Relaxed point defects in CrNa3O4 (P-42m)

Each is one defect in a periodic cell, named by the atoms that it adds and removes. Nearby atoms may have rearranged, and its site needn't be the most stable one. Unless it was free, the lattice is the bulk crystal's, which may come from another functional.

One interstitial He atom (Cr2HeNa6O8, net moment 2 μB), relaxed in r2SCAN with the lattice free:
17
Lattice="0 0 9.8895 4.8725 0 14.8343 0 4.8725 14.8343" pbc="T T T"
O 0.918 0.913 5.937
O 0.916 0.911 10.881
Na 2.38 2.376 14.823
O 3.842 0.913 18.75
O 0.918 3.838 18.75
Na 2.38 2.376 19.754
He 2.38 2.376 22.233
Na 4.825 2.376 22.233
Na 2.38 4.821 22.233
O 3.844 0.911 23.696
O 0.916 3.84 23.696
O 3.842 3.838 25.716
Na 4.807 2.376 27.178
Na 2.38 4.803 27.178
Cr 4.816 4.812 29.65
O 3.844 3.84 30.66
Cr 4.816 4.812 34.595
